Relaxed structures from a DFT study of these cases, among others:
- the reaction Sc(CH3)* + F* + CH4(g) → Sc(CH3)2* + HF(g) at a top Sc atom (originally bonded to 5 F) on ScF3(100) at its fivefold site
- the reaction Sc(CH3)2* + F* → Sc vacancy + ScF(CH3)2(g) at a top Sc atom (originally bonded to 5 F) on ScF3(100) at its fivefold site
- the reaction Sc* + 3 F* → Sc vacancy + ScF3(g) at a top Sc atom (originally bonded to 5 F) on ScF3(100) at its fivefold site
- the reaction Sc* + 3 F* + 2 CH4(g) → Sc vacancy + ScF(CH3)2(g) + 2 HF(g) at a top Sc atom (originally bonded to 5 F) on ScF3(100) at its fivefold site
- the etch reaction ScF3(s) + 2 CH4(g) → ScF(CH3)2(g) + 2 HF(g) of bulk ScF3 (Pm-3m)
- the reaction Sc(CH3)* + F* + Al(CH3)3(g) → Sc(CH3)2* + AlF(CH3)2(g) at a top Sc atom (originally bonded to 5 F) on ScF3(100) at its fivefold site
- the reaction Sc* + 3 F* + 2 Al(CH3)3(g) → Sc vacancy + ScF(CH3)2(g) + 2 AlF(CH3)2(g) at a top Sc atom (originally bonded to 5 F) on ScF3(100) at its fivefold site
- a top Sc atom (originally bonded to 5 F) carrying 1 CH3 (the surface has 1 F fewer) on ScF3(100) at its fivefold site

They can include metastable forms and reference structures, such as a clean host or a free molecule. Learned potentials proposed many of the starting structures, and made any amorphous part.

A slab (2 C, 88 F, 6 H and 30 Sc atoms), relaxed in r2SCAN+rVV10 with the first 35 atoms held:
126
Lattice="12.7155 0 0 0 12.7155 0 0 0 32.5" pbc="T T F"
F 8.837 1.39 6.002
F 1.21 3.934 6.002
F 6.298 6.477 6
F 11.379 9.02 6.001
F 3.749 11.561 6.002
Sc 8.912 1.263 7.825
Sc 1.282 3.806 7.824
Sc 6.368 6.349 7.822
Sc 11.455 8.892 7.823
Sc 3.825 11.435 7.824
F 10.866 0.598 7.906
F 0.639 1.844 7.917
F 3.237 3.141 7.907
F 5.725 4.387 7.915
F 8.323 5.684 7.906
F 10.812 6.931 7.918
F 0.694 8.227 7.903
F 3.183 9.474 7.919
F 5.78 10.771 7.904
F 8.268 12.017 7.918
F 4.487 0.663 8.087
F 6.963 1.904 8.101
F 9.573 3.205 8.089
F 12.049 4.447 8.099
F 1.943 5.748 8.091
F 4.419 6.989 8.096
F 7.029 8.292 8.088
F 9.506 9.533 8.1
F 12.117 10.835 8.087
F 1.877 12.076 8.102
Sc 0.005 0.001 8.293
Sc 5.091 2.544 8.293
Sc 10.177 5.087 8.293
Sc 2.548 7.63 8.292
Sc 7.634 10.173 8.293
F 8.96 1.16 10.04
F 1.34 3.692 9.963
F 6.436 6.18 9.959
F 11.514 8.805 9.997
F 3.902 11.306 9.967
F 12.633 0.113 10.21
F 5.016 2.707 10.205
F 10.055 5.285 10.189
F 2.469 7.789 10.205
F 7.581 10.336 10.208
F 6.953 8.263 11.845
Sc 1.285 3.811 11.912
F 12.057 4.404 11.948
Sc 6.36 6.348 11.902
Sc 3.817 11.442 11.917
F 1.888 12.018 11.917
F 4.399 0.658 11.968
F 6.96 1.848 12.025
F 9.509 3.212 11.984
F 1.86 5.747 11.966
F 4.429 6.935 11.977
Sc 11.446 8.892 11.955
F 9.52 9.474 12.044
Sc 8.904 1.245 12.065
F 12.043 10.808 12.108
F 10.846 0.657 12.233
F 0.695 1.904 12.201
F 3.188 3.238 12.187
F 5.779 4.441 12.225
Sc 10.172 5.071 12.178
F 8.28 5.76 12.245
F 10.865 6.966 12.159
F 0.647 8.305 12.219
F 3.232 9.524 12.223
F 5.723 10.843 12.215
Sc 5.095 2.535 12.262
Sc 2.548 7.627 12.261
Sc 7.616 10.138 12.271
F 8.309 12.025 12.302
Sc 0.018 12.71 12.276
F 8.881 1.507 14.035
F 1.186 4.015 13.979
F 6.3 6.571 13.963
F 3.689 11.645 13.976
F 11.353 8.862 14.059
F 5.056 2.457 14.214
F 10.346 5.078 14.182
F 2.592 7.475 14.214
F 7.528 9.709 14.178
F 0.242 12.594 14.216
F 8.206 11.889 15.627
F 10.835 0.618 15.824
H 9.112 3.241 15.762
Sc 1.317 3.875 15.888
Sc 6.35 6.366 15.866
Sc 3.769 11.485 15.89
F 8.349 5.962 16.019
Sc 11.447 8.985 15.979
F 3.179 9.585 16.029
F 0.631 2.04 16.104
F 3.167 3.248 16.094
F 5.92 4.455 16.081
Sc 10.276 5.323 16.125
F 0.592 8.279 16.082
F 5.619 10.803 16.091
Sc 8.854 0.975 16.192
F 6.965 1.744 16.166
F 4.478 6.893 16.223
F 9.54 9.454 16.194
Sc 12.699 0.072 16.341
F 4.376 0.606 16.311
Sc 5.13 2.524 16.348
F 12.175 4.621 16.276
F 1.914 5.704 16.331
Sc 2.553 7.66 16.348
Sc 7.561 10.109 16.295
F 12.061 10.798 16.33
F 6.88 8.167 16.431
F 1.93 12.056 16.356
F 10.892 7.164 16.703
C 9.502 3.396 16.782
H 10.349 2.75 17.019
H 8.706 3.328 17.521
F 7.581 10.301 18.114
F 12.583 0.288 18.155
F 5.073 2.762 18.165
F 2.518 7.829 18.171
C 9.047 0.491 18.3
H 9.231 12.141 18.473
H 8.12 0.736 18.836
H 9.863 1.036 18.788

A slab (2 C, 88 F, 6 H and 30 Sc atoms), relaxed in r2SCAN+rVV10 with the first 35 atoms held:
126
Lattice="12.7155 0 0 0 12.7155 0 0 0 32.5" pbc="T T F"
F 8.837 1.39 6.002
F 1.21 3.934 6.002
F 6.298 6.477 6
F 11.379 9.02 6.001
F 3.749 11.561 6.002
Sc 8.912 1.263 7.825
Sc 1.282 3.806 7.824
Sc 6.368 6.349 7.822
Sc 11.455 8.892 7.823
Sc 3.825 11.435 7.824
F 10.866 0.598 7.906
F 0.639 1.844 7.917
F 3.237 3.141 7.907
F 5.725 4.387 7.915
F 8.323 5.684 7.906
F 10.812 6.931 7.918
F 0.694 8.227 7.903
F 3.183 9.474 7.919
F 5.78 10.771 7.904
F 8.268 12.017 7.918
F 4.487 0.663 8.087
F 6.963 1.904 8.101
F 9.573 3.205 8.089
F 12.049 4.447 8.099
F 1.943 5.748 8.091
F 4.419 6.989 8.096
F 7.029 8.292 8.088
F 9.506 9.533 8.1
F 12.117 10.835 8.087
F 1.877 12.076 8.102
Sc 0.005 0.001 8.293
Sc 5.091 2.544 8.293
Sc 10.177 5.087 8.293
Sc 2.548 7.63 8.292
Sc 7.634 10.173 8.293
F 8.961 1.16 10.04
F 1.341 3.693 9.963
F 6.436 6.18 9.959
F 11.514 8.805 9.997
F 3.903 11.306 9.967
F 12.632 0.112 10.21
F 5.016 2.707 10.205
F 10.055 5.284 10.189
F 2.469 7.788 10.205
F 7.581 10.337 10.208
F 6.956 8.262 11.844
Sc 1.285 3.811 11.912
F 12.059 4.407 11.948
Sc 6.361 6.348 11.902
Sc 3.817 11.442 11.917
F 1.889 12.021 11.916
F 4.403 0.658 11.969
F 6.961 1.851 12.024
F 9.512 3.211 11.984
F 1.864 5.746 11.966
F 4.431 6.938 11.978
Sc 11.447 8.892 11.955
F 9.522 9.477 12.045
Sc 8.905 1.245 12.065
F 12.046 10.807 12.109
F 10.845 0.654 12.234
F 0.693 1.905 12.2
F 3.188 3.235 12.189
F 5.777 4.442 12.225
Sc 10.172 5.071 12.178
F 8.28 5.757 12.245
F 10.862 6.967 12.159
F 0.646 8.302 12.219
F 3.229 9.525 12.223
F 5.722 10.84 12.216
Sc 5.096 2.535 12.262
Sc 2.548 7.627 12.261
Sc 7.616 10.138 12.271
F 8.306 12.026 12.302
Sc 0.018 12.711 12.276
F 8.879 1.507 14.034
F 1.185 4.016 13.979
F 6.301 6.571 13.964
F 3.688 11.646 13.976
F 11.353 8.862 14.059
F 5.061 2.457 14.215
F 10.346 5.078 14.183
F 2.591 7.476 14.214
F 7.528 9.707 14.177
F 0.245 12.594 14.216
F 8.207 11.889 15.622
F 10.838 0.625 15.819
H 9.111 3.241 15.765
Sc 1.319 3.876 15.888
Sc 6.351 6.367 15.866
Sc 3.769 11.486 15.89
F 8.351 5.964 16.019
Sc 11.447 8.986 15.979
F 3.18 9.586 16.029
F 0.635 2.04 16.105
F 3.17 3.251 16.09
F 5.923 4.456 16.082
Sc 10.277 5.322 16.125
F 0.593 8.282 16.083
F 5.62 10.805 16.088
Sc 8.856 0.974 16.19
F 6.967 1.744 16.172
F 4.479 6.894 16.222
F 9.54 9.454 16.195
Sc 12.699 0.074 16.34
F 4.375 0.608 16.31
Sc 5.132 2.525 16.348
F 12.176 4.62 16.276
F 1.913 5.706 16.332
Sc 2.554 7.661 16.348
Sc 7.561 10.111 16.294
F 12.059 10.8 16.328
F 6.88 8.168 16.432
F 1.93 12.056 16.357
F 10.894 7.164 16.702
C 9.501 3.397 16.784
H 10.348 2.75 17.022
H 8.705 3.33 17.523
F 7.578 10.307 18.113
F 12.581 0.288 18.154
F 5.069 2.764 18.165
F 2.52 7.829 18.171
C 9.059 0.473 18.293
H 9.29 12.129 18.45
H 8.121 0.666 18.829
H 9.849 1.044 18.793

A slab (2 C, 88 F, 6 H and 30 Sc atoms), relaxed in r2SCAN+rVV10 with the first 35 atoms held:
126
Lattice="12.7155 0 0 0 12.7155 0 0 0 32.5" pbc="T T F"
F 8.837 1.39 6.002
F 1.21 3.934 6.002
F 6.298 6.477 6
F 11.379 9.02 6.001
F 3.749 11.561 6.002
Sc 8.912 1.263 7.825
Sc 1.282 3.806 7.824
Sc 6.368 6.349 7.822
Sc 11.455 8.892 7.823
Sc 3.825 11.435 7.824
F 10.866 0.598 7.906
F 0.639 1.844 7.917
F 3.237 3.141 7.907
F 5.725 4.387 7.915
F 8.323 5.684 7.906
F 10.812 6.931 7.918
F 0.694 8.227 7.903
F 3.183 9.474 7.919
F 5.78 10.771 7.904
F 8.268 12.017 7.918
F 4.487 0.663 8.087
F 6.963 1.904 8.101
F 9.573 3.205 8.089
F 12.049 4.447 8.099
F 1.943 5.748 8.091
F 4.419 6.989 8.096
F 7.029 8.292 8.088
F 9.506 9.533 8.1
F 12.117 10.835 8.087
F 1.877 12.076 8.102
Sc 0.005 0.001 8.293
Sc 5.091 2.544 8.293
Sc 10.177 5.087 8.293
Sc 2.548 7.63 8.292
Sc 7.634 10.173 8.293
F 8.954 1.122 9.916
F 1.355 3.683 9.984
F 6.442 6.258 10.003
F 11.495 8.787 10.004
F 3.858 11.332 9.993
F 0.036 0.123 10.212
F 4.954 2.704 10.211
F 10.086 5.316 10.196
F 2.487 7.743 10.214
F 7.553 10.275 10.203
F 9.46 3.254 11.78
Sc 8.899 1.3 11.946
F 6.918 1.815 11.901
Sc 1.274 3.779 11.936
F 12.03 10.82 11.93
Sc 3.806 11.427 11.946
F 4.359 0.651 12.048
F 12.053 4.372 11.965
F 1.859 5.717 12.027
Sc 6.374 6.348 11.956
F 4.442 6.918 12.031
Sc 11.455 8.885 11.98
F 10.842 0.69 12.094
F 6.933 8.297 12.065
F 9.491 9.436 12.061
F 1.886 11.985 12.145
F 0.72 1.86 12.229
F 5.801 4.436 12.246
Sc 10.176 5.062 12.223
F 10.913 6.945 12.176
F 0.663 8.302 12.234
F 3.253 9.496 12.209
Sc 7.638 10.188 12.198
F 5.744 10.859 12.161
F 8.338 12.039 12.173
Sc 5.094 2.527 12.273
F 3.192 3.238 12.273
F 8.294 5.805 12.273
Sc 2.548 7.6 12.273
Sc 12.69 12.69 12.279
F 1.072 3.913 14.002
F 11.41 9.194 14.016
F 3.907 11.472 14.037
F 6.323 6.546 14.059
C 8.874 1.579 14.177
F 5.215 2.403 14.239
F 10.139 4.606 14.184
F 2.636 7.46 14.232
F 7.602 10.181 14.242
F 12.604 12.554 14.246
H 8.173 2.374 14.434
H 9.902 1.821 14.451
H 8.556 0.601 14.552
F 10.487 6.996 14.862
F 3.069 3.057 15.917
Sc 1.2 3.703 15.902
Sc 11.292 8.592 15.902
Sc 3.752 11.396 15.941
Sc 6.322 6.384 15.964
F 0.483 8.006 15.986
F 5.768 4.498 16.115
Sc 10.233 5.356 16.064
F 3.165 9.502 16.133
F 1.889 11.965 16.114
F 0.515 1.867 16.184
Sc 7.607 10.215 16.179
F 4.415 0.519 16.323
F 12.098 4.566 16.25
F 1.937 5.528 16.307
F 8.25 5.883 16.274
F 4.475 6.953 16.345
F 9.417 9.377 16.333
F 11.934 10.504 16.335
F 10.721 0.563 16.407
Sc 5.04 2.517 16.367
Sc 2.461 7.531 16.352
F 6.907 8.299 16.448
F 5.665 10.753 16.377
Sc 12.583 12.505 16.386
F 6.956 1.916 16.568
F 8.2 12.012 16.587
F 9.58 3.501 16.674
Sc 8.941 1.499 16.765
F 10.843 6.967 17.201
F 4.694 2.812 18.144
F 2.357 7.715 18.17
F 0.143 12.548 18.196
C 9.026 1.385 18.922
H 8.709 0.408 19.306
H 10.051 1.553 19.273
H 8.383 2.143 19.384

A slab (2 C, 88 F, 6 H and 30 Sc atoms), relaxed in r2SCAN+rVV10 with the first 35 atoms held:
126
Lattice="12.7155 0 0 0 12.7155 0 0 0 32.5" pbc="T T F"
F 8.837 1.39 6.002
F 1.21 3.934 6.002
F 6.298 6.477 6
F 11.379 9.02 6.001
F 3.749 11.561 6.002
Sc 8.912 1.263 7.825
Sc 1.282 3.806 7.824
Sc 6.368 6.349 7.822
Sc 11.455 8.892 7.823
Sc 3.825 11.435 7.824
F 10.866 0.598 7.906
F 0.639 1.844 7.917
F 3.237 3.141 7.907
F 5.725 4.387 7.915
F 8.323 5.684 7.906
F 10.812 6.931 7.918
F 0.694 8.227 7.903
F 3.183 9.474 7.919
F 5.78 10.771 7.904
F 8.268 12.017 7.918
F 4.487 0.663 8.087
F 6.963 1.904 8.101
F 9.573 3.205 8.089
F 12.049 4.447 8.099
F 1.943 5.748 8.091
F 4.419 6.989 8.096
F 7.029 8.292 8.088
F 9.506 9.533 8.1
F 12.117 10.835 8.087
F 1.877 12.076 8.102
Sc 0.005 0.001 8.293
Sc 5.091 2.544 8.293
Sc 10.177 5.087 8.293
Sc 2.548 7.63 8.292
Sc 7.634 10.173 8.293
F 8.959 1.165 10.042
F 1.335 3.694 9.963
F 6.433 6.181 9.959
F 11.519 8.809 9.996
F 3.903 11.304 9.967
F 12.636 0.11 10.21
F 5.023 2.704 10.205
F 10.06 5.271 10.191
F 2.469 7.788 10.205
F 7.577 10.334 10.207
F 6.952 8.262 11.849
Sc 1.286 3.811 11.912
Sc 6.359 6.346 11.903
Sc 3.819 11.441 11.917
F 1.889 12.02 11.921
F 4.403 0.656 11.967
F 6.962 1.85 12.035
F 9.512 3.212 12.002
F 12.059 4.405 11.966
F 1.86 5.748 11.965
F 4.429 6.936 11.983
Sc 11.447 8.894 11.954
F 9.521 9.476 12.035
Sc 8.906 1.244 12.068
F 10.865 6.967 12.147
F 12.047 10.808 12.113
F 10.848 0.656 12.227
F 0.696 1.905 12.2
F 3.19 3.236 12.179
F 5.778 4.44 12.229
Sc 10.172 5.073 12.181
F 8.28 5.759 12.239
F 0.646 8.305 12.224
F 3.231 9.523 12.223
F 5.722 10.839 12.219
Sc 5.096 2.533 12.265
Sc 2.547 7.627 12.262
Sc 7.617 10.137 12.271
F 8.309 12.023 12.297
Sc 0.019 12.711 12.276
F 8.891 1.489 14.037
F 1.203 4.009 13.98
F 6.306 6.565 13.966
F 3.687 11.645 13.975
F 11.338 8.861 14.059
F 5.042 2.452 14.217
F 10.338 5.108 14.186
F 2.591 7.473 14.215
F 7.546 9.708 14.177
F 0.238 12.605 14.218
F 8.124 11.914 15.634
H 9.292 3.176 15.736
F 10.811 0.553 15.838
Sc 1.314 3.872 15.889
Sc 6.343 6.363 15.87
Sc 3.764 11.478 15.888
F 8.326 5.887 16.042
Sc 11.443 8.987 15.979
F 3.104 9.602 16.034
F 0.564 2.061 16.106
F 3.14 3.181 16.111
F 5.845 4.472 16.089
Sc 10.276 5.327 16.131
F 0.565 8.22 16.076
F 5.587 10.726 16.074
Sc 8.846 0.971 16.202
F 6.989 1.815 16.162
F 4.493 6.96 16.229
F 9.555 9.524 16.206
Sc 12.696 0.072 16.342
F 4.44 0.573 16.312
F 12.195 4.68 16.261
F 1.971 5.68 16.331
Sc 2.542 7.658 16.349
Sc 7.552 10.11 16.297
F 12.121 10.778 16.329
Sc 5.124 2.516 16.353
F 6.947 8.143 16.425
F 1.946 12.116 16.353
F 10.839 7.185 16.709
C 9.588 3.362 16.782
H 10.421 2.736 17.101
H 8.732 3.301 17.454
F 7.533 10.3 18.116
F 12.573 0.283 18.156
F 5.069 2.74 18.172
F 2.492 7.823 18.172
C 9.014 0.448 18.304
H 9.252 12.101 18.425
H 8.073 0.615 18.843
H 9.8 1.005 18.825

A molecule (2 C, 1 F, 6 H and 1 Sc atoms), relaxed in r2SCAN+rVV10:
10
pbc="F F F"
Sc 0.511 -0.752 -0.338
F 1.326 -1.295 -1.899
C -1.667 -0.701 -0.312
H -2.062 -0.663 0.711
H -2.002 0.223 -0.802
H -2.166 -1.528 -0.829
C 1.408 0.927 0.725
H 1.002 1.028 1.74
H 2.499 0.905 0.805
H 1.151 1.856 0.199
